Relaxed structures from a DFT study of an O vacancy near the interface of orthorhombic Hf0.5Zr0.5O2(100) on amorphous SiO2

They can include metastable forms and reference structures, such as a clean host or a free molecule. Learned potentials proposed many of the starting structures, and made any amorphous part.

A reaction's end (HHf25O173Si37Zr25, charge +1), relaxed in r2SCAN:
261
Lattice="11.3069 0 0 0.0483 11.343 0 0 0 25.8547" pbc="T T T"
O 9.678 7.993 -0.002
O 11.181 10.276 0.026
O 6.725 1.068 0.157
O 2.868 6.007 0.158
O 4.938 7.649 0.218
O 7.256 8.837 0.249
O 9.299 1.885 0.287
O 0.332 6.778 0.314
O 4.862 4.105 0.405
O 2.44 10.916 0.367
Zr 2.421 1.842 0.94
Zr 9.107 4.122 0.936
Hf 1.085 4.968 0.922
Hf 3.547 9.288 1.034
Zr 11.287 8.609 1.177
Zr 4.64 5.837 1.282
Zr 6.826 10.692 1.263
Hf 10.463 0.611 1.427
Hf 5.91 2.774 1.357
Hf 8.225 7.399 1.392
O 8.793 10.736 1.738
O 4.249 1.591 1.778
O 10.913 3.689 1.821
O 6.591 6.192 1.851
O 1.855 8.447 1.875
O 7.688 3.323 2.429
O 2.028 3.415 2.437
O 5.319 10.092 2.408
O 0.934 1.093 2.458
O 8.894 5.611 2.58
O 9.908 7.93 2.553
O 6.486 1.026 2.743
O 3.215 5.591 2.664
O 4.159 7.925 2.652
O 11.037 10.236 2.683
O 0.702 6.128 2.935
O 5.288 4.023 3.009
O 7.479 8.672 2.969
O 3.008 10.73 3.04
O 9.785 1.618 3.11
Zr 4.596 0.513 3.613
Zr 0.261 2.856 3.606
Zr 7.056 5.118 3.642
Zr 2.418 7.333 3.606
Zr 9.263 9.703 3.71
Hf 7.948 1.819 4.012
Hf 3.426 4.082 4.011
Hf 10.306 6.305 4.002
Hf 5.642 8.597 3.956
Hf 1.254 10.889 3.978
O 3.491 1.988 4.466
O 10.331 4.243 4.516
O 5.816 6.536 4.467
O 1.24 8.798 4.501
O 8.084 11.104 4.53
O 0.506 1.288 5.037
O 5.06 10.345 5.048
O 7.295 3.562 5.064
O 2.75 5.819 5.122
O 9.568 8.097 5.054
O 1.675 3.56 5.235
O 8.466 5.836 5.22
O 6.173 1.304 5.337
O 3.937 8.091 5.268
O 10.705 10.39 5.272
O 4.681 4.256 5.719
O 0.178 6.526 5.72
O 6.955 8.818 5.684
O 2.466 11.082 5.732
O 9.165 2.022 5.764
Zr 2.311 1.806 6.284
Zr 9.11 4.091 6.29
Zr 4.574 6.35 6.273
Zr 0.071 8.636 6.261
Zr 6.847 10.9 6.282
Hf 10.37 0.642 6.601
Hf 1.364 5.139 6.645
Hf 8.123 7.43 6.58
Hf 3.651 9.684 6.618
Hf 5.86 2.888 6.659
O 6.433 6.236 7.108
O 1.921 8.573 7.145
O 4.137 1.748 7.212
O 10.948 3.982 7.178
O 8.676 10.849 7.175
O 0.823 1.137 7.61
O 9.882 7.968 7.649
O 7.625 3.448 7.727
O 3.143 5.663 7.692
O 5.41 10.245 7.703
O 11.033 10.22 7.83
O 1.992 3.399 7.946
O 8.793 5.699 7.853
O 4.274 7.992 7.88
O 6.529 1.169 7.983
O 0.751 6.283 8.339
O 7.505 8.569 8.341
O 9.766 1.769 8.436
O 5.244 3.973 8.428
O 3.067 10.829 8.389
Zr 6.946 5.244 8.907
Zr 2.496 7.431 8.874
Zr 9.195 9.756 8.868
Zr 4.748 0.649 8.976
Zr 0.176 2.905 8.956
Hf 1.215 10.852 9.124
Hf 10.22 6.449 9.184
Hf 7.929 1.953 9.34
Hf 3.427 4.045 9.339
Hf 5.693 8.727 9.301
O 5.694 6.646 9.685
O 1.218 8.789 9.685
O 10.357 4.412 9.867
O 3.527 1.968 10.009
O 8.268 11.295 9.974
O 0.622 1.223 10.126
O 2.732 5.819 10.247
O 9.634 8.184 10.252
O 7.303 3.727 10.415
O 8.424 6.009 10.407
O 10.692 10.411 10.351
O 5.068 10.467 10.356
O 6.189 1.47 10.63
O 1.605 3.537 10.638
O 3.845 8.216 10.577
O 7.027 8.987 10.941
O 0.105 6.65 11.028
O 9.164 2.234 11.145
O 4.666 4.314 11.055
O 2.198 10.821 11.126
Zr 4.466 6.409 11.446
Zr 0.106 8.76 11.412
Zr 2.169 1.561 11.525
Zr 9.033 4.308 11.512
Hf 10.01 0.46 11.666
Zr 6.789 10.996 11.688
Hf 1.215 5.256 11.835
Hf 8.236 7.585 11.841
Hf 5.913 3.063 12.103
O 6.397 6.403 12.154
H 1.91 8.369 12.194
Hf 3.505 9.635 12.213
O 10.859 4.005 12.534
O 0.261 1.494 12.635
O 8.507 11.136 12.614
O 2.965 5.885 12.804
O 3.503 0.88 12.924
O 9.899 8.216 12.862
O 11.016 10.335 12.922
O 8.783 5.839 13.004
O 6.113 1.288 13.142
O 5.25 10.383 13.14
O 7.446 3.842 13.231
O 4.624 7.782 13.154
O 1.89 3.266 13.272
Si 0.268 2.885 13.439
O 7.302 8.315 13.533
O 4.508 3.385 13.553
Si 6.109 7.273 13.57
Si 4.837 0.512 13.799
O 0.785 5.885 13.762
Si 10.356 9.295 14.01
O 2.689 9.798 14.02
Si 7.81 5.184 14.158
Si 2.265 6.124 14.321
Si 3.156 3.491 14.389
O 6.479 6.053 14.615
O 0.345 8.683 14.741
O 11.031 2.704 14.896
Si 1.905 8.925 15.117
O 9.248 9.621 15.133
O 2.891 4.883 15.15
O 2.566 7.443 15.171
O 4.767 0.68 15.416
O 2.85 2.331 15.475
O 8.691 4.992 15.489
O 0.367 0.298 15.963
Si 11.053 1.762 16.215
Si 4.098 1.835 16.38
O 9.544 7.355 16.426
O 5.036 3.169 16.527
O 9.501 1.556 16.612
Si 9.256 8.944 16.631
O 1.846 9.584 16.605
Si 9.42 5.771 16.726
O 10.81 4.999 17.042
Si 0.606 10.494 17.121
O 0.538 2.614 17.335
O 7.484 3.082 17.29
O 7.84 9.157 17.435
O 10.527 9.656 17.37
Si 6.03 3.597 17.739
O 3.672 1.394 17.88
Si 8.674 2.172 17.856
Si 11.074 3.805 18.127
O 6.097 5.173 18.134
O 8.639 5.584 18.108
O 0.956 11.287 18.486
O 8.025 0.962 18.692
O 9.713 3.101 18.697
Si 7.106 8.924 18.901
O 5.554 2.761 19.036
Si 7.338 5.817 19.003
O 5.489 9.072 19.176
Si 4.256 1.85 19.347
O 0.658 4.327 19.338
O 7.327 7.387 19.303
O 1.279 6.902 19.682
O 7.825 9.961 19.911
Si 0.341 10.946 19.948
Si 8.465 0.075 19.967
O 10.098 11.294 19.974
O 4.727 0.537 20.133
O 0.537 9.366 20.092
O 3.29 2.656 20.387
O 7.469 5.054 20.413
Si 1.16 5.437 20.367
O 3.089 8.738 20.384
Si 1.556 8.235 20.568
Si 4.697 8.794 20.592
O 2.628 5.097 20.919
O 0.995 0.435 21.123
O 5.08 4.357 21.196
O 8.043 0.87 21.285
O 5.189 7.437 21.335
Si 3.568 3.905 21.422
Si 4.701 0.158 21.713
Si 6.584 4.607 21.687
O 0.178 5.526 21.657
O 5.07 9.929 21.693
O 1.107 7.93 22.101
O 7.226 3.246 22.251
O 3.273 0.422 22.364
Si 7.26 1.651 22.425
Si 1.699 0.65 22.547
O 5.771 1.039 22.541
O 6.498 5.761 22.826
Si 0.458 6.619 22.825
Si 5.463 7.011 22.878
O 3.379 3.671 23.022
O 1.397 2.128 23.139
O 4.086 6.67 23.644
O 10.404 6.784 23.676
O 6.17 8.209 23.738
O 1.233 10.921 23.664
O 8.101 1.399 23.79
O 1.607 6.187 23.864
Si 2.508 2.848 24.117
Si 2.822 6.933 24.652
O 3.307 1.731 24.957
O 2.652 8.465 25.151
Si 5.878 8.673 25.239
Si 1.135 11.104 25.25
Si 7.923 1.905 25.284
Si 10.185 6.448 25.26
O 1.868 3.584 25.473
O 10.677 4.795 25.509
O 7.429 3.408 25.643
O 5.204 10.099 25.624
O 0.589 1.228 25.78
O 8.636 5.903 25.811

A reaction's end (HHf25O173Si37Zr25, charge +1), relaxed in r2SCAN:
261
Lattice="11.3069 0 0 0.0483 11.343 0 0 0 25.8547" pbc="T T T"
O 11.177 10.275 0.025
O 2.866 6.007 0.146
O 6.725 1.066 0.155
O 4.937 7.652 0.212
O 7.257 8.839 0.244
O 9.3 1.881 0.277
O 0.336 6.777 0.3
O 4.865 4.106 0.397
O 2.438 10.917 0.362
Zr 2.42 1.841 0.94
Zr 9.109 4.117 0.931
Hf 1.086 4.971 0.927
Hf 3.547 9.291 1.033
Zr 11.289 8.604 1.171
Zr 4.639 5.838 1.274
Zr 6.827 10.69 1.263
Hf 10.462 0.611 1.425
Hf 5.908 2.773 1.351
Hf 8.225 7.396 1.384
O 8.794 10.737 1.735
O 4.249 1.59 1.774
O 10.914 3.683 1.816
O 6.591 6.191 1.843
O 1.857 8.442 1.866
O 7.688 3.319 2.422
O 2.028 3.409 2.438
O 5.317 10.087 2.401
O 0.935 1.089 2.453
O 9.908 7.926 2.544
O 8.895 5.607 2.572
O 4.16 7.918 2.644
O 6.484 1.022 2.743
O 3.21 5.585 2.651
O 11.037 10.234 2.677
O 0.701 6.124 2.921
O 5.289 4.022 3.002
O 7.481 8.673 2.957
O 3.009 10.726 3.028
O 9.785 1.617 3.105
Zr 4.595 0.507 3.611
Zr 0.262 2.853 3.604
Zr 7.058 5.115 3.635
Zr 2.422 7.329 3.6
Zr 9.265 9.7 3.703
Hf 5.644 8.594 3.948
Hf 7.948 1.817 4.01
Hf 3.43 4.078 4.006
Hf 10.307 6.302 3.995
Hf 1.254 10.886 3.971
O 3.497 1.985 4.463
O 10.336 4.243 4.51
O 5.819 6.533 4.457
O 1.241 8.796 4.487
O 8.092 11.103 4.525
O 0.51 1.285 5.029
O 9.573 8.094 5.042
O 5.064 10.341 5.039
O 7.297 3.56 5.058
O 2.756 5.814 5.111
O 1.679 3.555 5.232
O 8.471 5.833 5.21
O 6.183 1.298 5.342
O 3.939 8.087 5.254
O 10.709 10.389 5.267
O 4.686 4.25 5.713
O 0.187 6.524 5.706
O 6.963 8.815 5.668
O 2.47 11.08 5.721
O 9.169 2.023 5.757
Zr 2.311 1.801 6.279
Zr 9.113 4.091 6.286
Zr 4.581 6.347 6.266
Zr 0.075 8.635 6.251
Zr 6.863 10.89 6.281
Hf 10.366 0.64 6.599
Hf 1.367 5.137 6.637
Hf 8.133 7.431 6.572
Hf 3.655 9.681 6.606
Hf 5.867 2.884 6.655
O 6.442 6.231 7.096
O 1.927 8.566 7.125
O 4.139 1.748 7.212
O 10.953 3.981 7.169
O 8.681 10.853 7.18
O 0.821 1.138 7.599
O 9.897 7.967 7.631
O 7.632 3.442 7.721
O 3.146 5.655 7.679
O 5.412 10.243 7.69
O 8.802 5.702 7.847
O 11.036 10.225 7.829
O 1.995 3.394 7.944
O 4.279 7.983 7.856
O 6.533 1.165 7.994
O 0.757 6.28 8.332
O 7.516 8.574 8.311
O 9.771 1.775 8.438
O 5.252 3.969 8.421
O 3.066 10.828 8.379
Zr 6.962 5.234 8.896
Zr 2.487 7.429 8.856
Zr 9.23 9.75 8.893
Zr 4.749 0.645 8.965
Zr 0.172 2.914 8.952
Hf 1.208 10.859 9.118
Hf 10.223 6.47 9.185
Hf 3.435 4.04 9.323
Hf 5.719 8.717 9.259
Hf 7.936 1.94 9.351
O 5.71 6.637 9.663
O 1.227 8.801 9.654
O 10.366 4.421 9.869
O 3.549 1.969 10.021
O 8.305 11.295 10.004
O 0.642 1.239 10.114
O 2.751 5.81 10.234
O 9.602 8.179 10.211
O 5.046 10.449 10.343
O 7.311 3.716 10.414
O 8.429 5.998 10.402
O 10.732 10.403 10.388
O 3.881 8.197 10.506
O 6.202 1.448 10.643
O 1.618 3.552 10.639
O 7.022 8.994 10.912
O 4.684 4.307 11.047
O 0.114 6.678 11.023
O 2.205 10.825 11.126
O 9.179 2.237 11.159
Zr 4.479 6.392 11.422
Zr 2.164 1.593 11.511
Zr 9.044 4.312 11.509
Zr 0.275 8.771 11.487
Hf 9.993 0.441 11.677
Zr 6.763 10.972 11.71
Hf 1.245 5.3 11.823
Hf 8.266 7.602 11.803
Hf 3.506 9.543 12.027
Hf 5.918 3.064 12.105
O 6.404 6.431 12.131
O 10.873 4.053 12.537
O 0.264 1.522 12.614
O 8.481 11.134 12.634
O 3.035 5.814 12.82
O 9.912 8.258 12.829
O 3.387 0.916 13.036
O 8.785 5.867 12.998
O 11.03 10.39 13.005
O 6.055 1.283 13.142
O 4.614 7.809 13.113
O 5.149 10.393 13.132
O 7.436 3.868 13.232
O 1.889 3.303 13.284
Si 0.272 2.912 13.419
Si 6.113 7.319 13.528
O 7.294 8.373 13.481
O 4.513 3.4 13.561
O 0.826 5.96 13.744
Si 4.777 0.517 13.8
Si 10.308 9.314 14.005
Si 7.8 5.221 14.145
O 2.589 9.92 14.176
H 2.271 10.837 14.219
Si 2.313 6.145 14.294
Si 3.159 3.522 14.393
O 6.481 6.113 14.593
O 0.275 8.658 14.776
O 11.028 2.702 14.873
O 2.608 7.498 15.127
O 9.195 9.62 15.128
O 2.896 4.915 15.171
Si 1.798 8.878 15.218
O 4.725 0.669 15.427
O 2.848 2.369 15.492
O 8.665 5.019 15.489
O 0.4 0.297 15.956
Si 11.074 1.773 16.194
Si 4.092 1.846 16.389
O 5.059 3.157 16.533
O 9.515 7.37 16.452
O 9.53 1.543 16.603
Si 9.189 8.955 16.627
Si 9.402 5.78 16.73
O 1.741 9.532 16.698
O 10.8 5.011 17.026
Si 0.522 10.516 17.159
O 0.559 2.638 17.302
O 7.505 3.059 17.301
O 7.767 9.158 17.415
O 10.43 9.708 17.379
Si 6.051 3.573 17.749
O 3.662 1.405 17.889
Si 8.705 2.154 17.853
Si 11.088 3.816 18.106
O 6.107 5.149 18.142
O 8.644 5.573 18.123
O 0.795 0.012 18.497
O 8.081 0.926 18.677
O 9.742 3.089 18.687
Si 7.066 8.915 18.893
O 5.572 2.735 19.043
Si 7.338 5.807 19.011
O 5.454 9.065 19.177
O 0.674 4.34 19.315
O 7.304 7.381 19.285
Si 4.257 1.847 19.356
O 1.29 6.907 19.675
O 7.795 9.946 19.901
Si 8.44 0.054 19.985
O 0.566 9.377 20.039
Si 0.312 10.954 19.98
O 4.712 0.528 20.142
O 10.065 11.242 20.107
O 3.297 2.662 20.393
O 7.475 5.059 20.427
Si 1.167 5.441 20.359
O 3.086 8.739 20.418
Si 1.552 8.24 20.565
Si 4.693 8.795 20.61
O 2.631 5.101 20.917
O 0.999 0.443 21.128
O 5.084 4.366 21.194
O 7.96 0.876 21.261
O 5.198 7.437 21.339
Si 3.572 3.913 21.427
O 0.177 5.528 21.641
Si 4.691 0.156 21.725
Si 6.584 4.613 21.698
O 5.082 9.932 21.702
O 1.058 7.95 22.085
O 7.219 3.252 22.267
O 3.261 0.402 22.374
Si 7.23 1.657 22.434
Si 1.693 0.653 22.558
O 5.736 1.059 22.562
O 6.501 5.764 22.838
Si 0.444 6.623 22.813
Si 5.467 7.014 22.884
O 3.382 3.678 23.025
O 1.401 2.135 23.14
O 4.086 6.675 23.64
O 10.392 6.77 23.667
O 6.173 8.215 23.737
O 1.215 10.923 23.664
O 8.091 1.387 23.783
O 1.607 6.205 23.84
Si 2.513 2.853 24.121
Si 2.819 6.939 24.646
O 3.31 1.732 24.956
O 2.651 8.471 25.144
Si 5.878 8.677 25.238
Si 7.922 1.9 25.278
Si 10.184 6.443 25.255
Si 1.13 11.103 25.251
O 1.871 3.585 25.476
O 10.68 4.793 25.508
O 7.43 3.404 25.634
O 5.204 10.103 25.621
O 0.588 1.23 25.778
O 8.636 5.898 25.805
O 9.678 7.989 25.845

A reaction's end (HHf25O173Si37Zr25, charge +1), relaxed in HSE06:
261
Lattice="11.3069 0 0 0.0483 11.343 0 0 0 25.8547" pbc="T T T"
O 9.689 7.98 0.019
O 11.203 10.252 0.053
O 6.744 1.062 0.182
O 2.883 5.994 0.16
O 4.957 7.643 0.236
O 9.312 1.887 0.292
O 0.344 6.776 0.324
O 7.268 8.843 0.26
O 4.898 4.127 0.414
O 2.454 10.915 0.378
Hf 1.094 4.965 0.939
Zr 2.416 1.827 0.951
Zr 9.115 4.121 0.952
Hf 3.557 9.278 1.04
Zr 11.291 8.589 1.201
Zr 4.648 5.835 1.295
Zr 6.83 10.685 1.281
Hf 10.463 0.598 1.436
Hf 5.917 2.778 1.367
Hf 8.226 7.394 1.403
O 4.241 1.617 1.796
O 10.91 3.716 1.85
O 8.788 10.744 1.76
O 6.588 6.203 1.877
O 1.857 8.462 1.891
O 7.688 3.33 2.439
O 2.017 3.406 2.447
O 5.32 10.098 2.418
O 0.926 1.093 2.463
O 8.886 5.612 2.595
O 9.901 7.933 2.565
O 3.207 5.591 2.659
O 4.153 7.926 2.665
O 11.028 10.23 2.696
O 6.477 1.027 2.753
O 0.706 6.16 2.943
O 5.293 4.046 3.01
O 7.483 8.692 2.969
O 3.013 10.758 3.05
O 9.792 1.63 3.109
Zr 4.591 0.514 3.614
Zr 0.255 2.85 3.611
Zr 7.054 5.12 3.65
Zr 2.416 7.33 3.608
Zr 9.26 9.7 3.718
Hf 7.95 1.819 4.019
Hf 3.427 4.082 4.012
Hf 10.304 6.305 4.013
Hf 5.645 8.599 3.965
Hf 1.254 10.886 3.984
O 3.516 1.996 4.484
O 10.352 4.252 4.533
O 5.836 6.545 4.483
O 1.261 8.802 4.517
O 8.105 11.111 4.543
O 0.515 1.288 5.034
O 5.067 10.353 5.047
O 7.304 3.566 5.064
O 2.758 5.821 5.116
O 9.574 8.1 5.057
O 1.684 3.554 5.236
O 8.475 5.832 5.228
O 6.196 1.303 5.349
O 3.953 8.087 5.279
O 10.714 10.384 5.275
O 4.691 4.274 5.714
O 0.189 6.544 5.719
O 6.97 8.836 5.679
O 2.475 11.098 5.73
O 9.18 2.039 5.759
Zr 2.314 1.804 6.279
Zr 9.112 4.091 6.29
Zr 4.576 6.347 6.273
Zr 0.075 8.636 6.26
Zr 6.851 10.898 6.281
Hf 10.37 0.643 6.599
Hf 1.364 5.142 6.642
Hf 8.122 7.434 6.581
Hf 3.651 9.687 6.618
Hf 5.859 2.892 6.659
O 6.427 6.258 7.118
O 4.132 1.772 7.22
O 10.942 4.005 7.188
O 1.914 8.597 7.157
O 8.672 10.868 7.188
O 0.823 1.149 7.598
O 9.883 7.977 7.646
O 7.624 3.457 7.72
O 3.139 5.678 7.681
O 5.41 10.255 7.691
O 11.028 10.227 7.825
O 1.985 3.41 7.942
O 8.782 5.707 7.851
O 4.262 8.003 7.888
O 6.517 1.179 7.986
O 0.757 6.3 8.332
O 7.513 8.592 8.333
O 9.776 1.788 8.428
O 5.251 3.996 8.419
O 3.074 10.85 8.379
Zr 0.179 2.906 8.945
Zr 6.942 5.248 8.901
Zr 2.49 7.435 8.869
Zr 9.204 9.758 8.859
Zr 4.744 0.653 8.966
Hf 1.22 10.849 9.118
Hf 10.22 6.444 9.178
Hf 7.931 1.954 9.332
Hf 3.431 4.045 9.335
Hf 5.697 8.732 9.293
O 5.708 6.656 9.687
O 1.229 8.795 9.693
O 10.373 4.414 9.871
O 3.544 1.975 10.015
O 8.297 11.302 9.981
O 0.641 1.23 10.104
O 2.742 5.826 10.234
O 9.632 8.186 10.241
O 10.7 10.409 10.34
O 5.088 10.477 10.33
O 7.312 3.732 10.401
O 8.433 6.001 10.399
O 6.204 1.47 10.62
O 1.617 3.537 10.627
O 3.851 8.219 10.576
O 7.03 9.002 10.934
O 4.675 4.331 11.042
O 0.109 6.658 11.014
O 9.163 2.243 11.132
O 2.215 10.839 11.107
Zr 4.467 6.416 11.433
Zr 0.086 8.755 11.396
Zr 2.167 1.561 11.508
Zr 9.036 4.304 11.499
Hf 9.985 0.455 11.65
Zr 6.781 11.002 11.675
Hf 1.212 5.255 11.821
Hf 8.225 7.581 11.828
Hf 5.912 3.065 12.085
O 6.392 6.404 12.142
H 1.888 8.377 12.184
Hf 3.491 9.636 12.21
O 10.857 4.001 12.524
O 0.258 1.492 12.604
O 8.483 11.155 12.607
O 2.961 5.894 12.782
O 9.892 8.209 12.846
O 3.483 0.878 12.918
O 10.989 10.325 12.902
O 8.778 5.831 12.984
O 6.095 1.29 13.119
O 4.624 7.773 13.142
O 5.237 10.394 13.115
O 7.445 3.843 13.212
O 1.884 3.258 13.263
Si 0.264 2.874 13.42
O 4.497 3.376 13.527
O 7.297 8.306 13.521
Si 6.106 7.267 13.558
O 0.791 5.875 13.743
Si 4.822 0.519 13.781
Si 10.343 9.285 13.996
O 2.681 9.785 14.014
Si 7.807 5.183 14.139
Si 2.266 6.122 14.301
Si 3.155 3.488 14.371
O 6.476 6.046 14.597
O 0.335 8.684 14.723
O 11.023 2.678 14.873
O 2.9 4.885 15.124
Si 1.891 8.919 15.109
O 9.24 9.605 15.124
O 2.55 7.437 15.161
O 4.762 0.683 15.397
O 2.857 2.34 15.467
O 8.682 5.002 15.475
O 0.353 0.3 15.975
Si 11.04 1.765 16.208
Si 4.101 1.834 16.369
O 9.531 7.352 16.431
O 5.043 3.159 16.52
O 9.491 1.566 16.608
Si 9.245 8.94 16.625
O 1.825 9.58 16.595
Si 9.403 5.77 16.721
O 10.792 5.003 17.043
Si 0.59 10.49 17.122
O 0.523 2.627 17.319
O 7.477 3.068 17.307
O 7.832 9.155 17.432
O 10.513 9.653 17.36
Si 6.023 3.589 17.74
O 3.673 1.392 17.867
Si 8.674 2.168 17.863
Si 11.064 3.81 18.122
O 6.085 5.163 18.131
O 8.618 5.576 18.098
O 0.934 11.278 18.491
O 8.053 0.953 18.707
O 9.711 3.101 18.696
Si 7.101 8.919 18.898
O 5.537 2.759 19.033
Si 7.323 5.811 18.997
O 5.487 9.065 19.184
Si 4.244 1.846 19.339
O 0.642 4.327 19.338
O 7.318 7.381 19.289
O 1.28 6.885 19.688
O 7.822 9.954 19.907
Si 8.472 0.061 19.983
Si 0.342 10.925 19.958
O 10.1 11.259 20.014
O 4.707 0.535 20.129
O 0.553 9.348 20.078
O 3.283 2.65 20.381
O 7.445 5.054 20.409
Si 1.156 5.424 20.373
O 3.093 8.707 20.391
Si 1.559 8.217 20.569
Si 4.698 8.788 20.599
O 2.623 5.077 20.914
O 0.998 0.401 21.14
O 5.071 4.334 21.228
O 8.046 0.855 21.299
Si 3.556 3.887 21.427
O 5.202 7.444 21.353
Si 4.692 0.16 21.708
Si 6.579 4.599 21.691
O 0.185 5.517 21.67
O 5.055 9.932 21.69
O 1.091 7.926 22.097
O 7.235 3.24 22.242
O 3.272 0.427 22.374
Si 7.261 1.647 22.428
O 5.77 1.038 22.526
Si 1.695 0.627 22.564
O 6.505 5.756 22.826
Si 0.462 6.616 22.833
Si 5.477 7.01 22.891
O 3.341 3.648 23.022
O 1.377 2.098 23.163
O 4.104 6.669 23.658
O 10.414 6.769 23.694
O 1.245 10.897 23.683
O 8.086 1.401 23.802
O 6.183 8.203 23.756
O 1.621 6.205 23.866
Si 2.487 2.829 24.13
Si 2.84 6.928 24.663
O 3.296 1.729 24.976
O 2.679 8.456 25.169
Si 7.932 1.902 25.298
Si 10.197 6.441 25.279
Si 5.892 8.667 25.255
Si 1.146 11.086 25.267
O 1.858 3.565 25.492
O 10.683 4.795 25.536
O 5.22 10.091 25.646
O 7.443 3.401 25.664
O 0.593 1.206 25.794
O 8.649 5.895 25.835
